Relaxed crystal structures

Cr2O3F3 (R3), relaxed in r2SCAN+U:
{"group": "R3", "cell": {"a": 4.884, "c": 12.906}, "sites": [["Cr", "3a", 0, 0, 0], ["Cr", "3a", 0, 0, 0.4751], ["O", "9b", 0.0569, 0.3456, 0.0869], ["F", "9b", -0.0524, -0.3435, -0.0821]]}

K3CrOF5 (P-1), relaxed in r2SCAN+U:
{"group": "P-1", "cell": {"a": 6.158, "b": 5.826, "c": 10.382, "alpha": 101.79, "beta": 116.53, "gamma": 85.06}, "sites": [["K", "1d", 0.5, 0, 0], ["K", "1c", 0, 0.5, 0], ["K", "2i", 0.6492, 0.6447, 0.2857], ["K", "2i", 0.7458, 0.2544, 0.522], ["Cr", "2i", 0.1014, 0.1475, 0.2424], ["O", "2i", 0.1192, 0.0298, 0.0608], ["F", "2i", 0.099, 0.2755, 0.4344], ["F", "2i", 0.3124, 0.4088, 0.2794], ["F", "2i", 0.3906, -0.0251, 0.3367], ["F", "2i", 0.8162, 0.3321, 0.1496], ["F", "2i", 0.9033, 0.8895, 0.2218]]}

HgCrSiF6 (P4/m), relaxed in r2SCAN+U:
{"group": "P4/m", "cell": {"a": 5.093, "c": 6.034}, "sites": [["Cr", "1a", 0, 0, 0], ["Hg", "1b", 0, 0, 0.5], ["Si", "1c", 0.5, 0.5, 0], ["F", "4j", 0.323, 0.208, 0], ["F", "2h", 0.5, 0.5, 0.2677]]}

HgBeCrF4 (P4/n), relaxed in r2SCAN+U:
{"group": "P4/n", "origin": 2, "cell": {"a": 6.325, "c": 5.916}, "sites": [["Cr", "2c", 0.25, 0.25, 0.1483], ["Hg", "2c", 0.25, 0.25, 0.6457], ["Be", "2a", 0.25, 0.75, 0], ["F", "8g", 0.294, 0.5555, 0.1519]]}

HgBe2CrF6 (C2/m), relaxed in r2SCAN+U:
{"group": "C2/m", "cell": {"a": 5.239, "b": 12.564, "c": 4.849, "beta": 111.43}, "sites": [["Hg", "2a", 0, 0, 0], ["Be", "4g", 0, 0.3179, 0], ["Cr", "2d", 0, 0.5, 0.5], ["F", "4e", 0.25, 0.25, 0], ["F", "8j", 0.1052, 0.3884, 0.2813]]}

HgBeCrF4 (P4/n), relaxed in r2SCAN:
{"group": "P4/n", "origin": 2, "cell": {"a": 6.325, "c": 5.832}, "sites": [["Cr", "2c", 0.25, 0.25, 0.1505], ["Hg", "2c", 0.25, 0.25, 0.6485], ["Be", "2a", 0.25, 0.75, 0], ["F", "8g", 0.2896, 0.5549, 0.1545]]}

CdBeCrF4 (P4/n), relaxed in r2SCAN+U:
{"group": "P4/n", "origin": 2, "cell": {"a": 6.314, "c": 6.04}, "sites": [["Cr", "2c", 0.25, 0.25, 0.1463], ["Cd", "2c", 0.25, 0.25, 0.6437], ["Be", "2a", 0.25, 0.75, 0], ["F", "8g", 0.297, 0.556, 0.149]]}
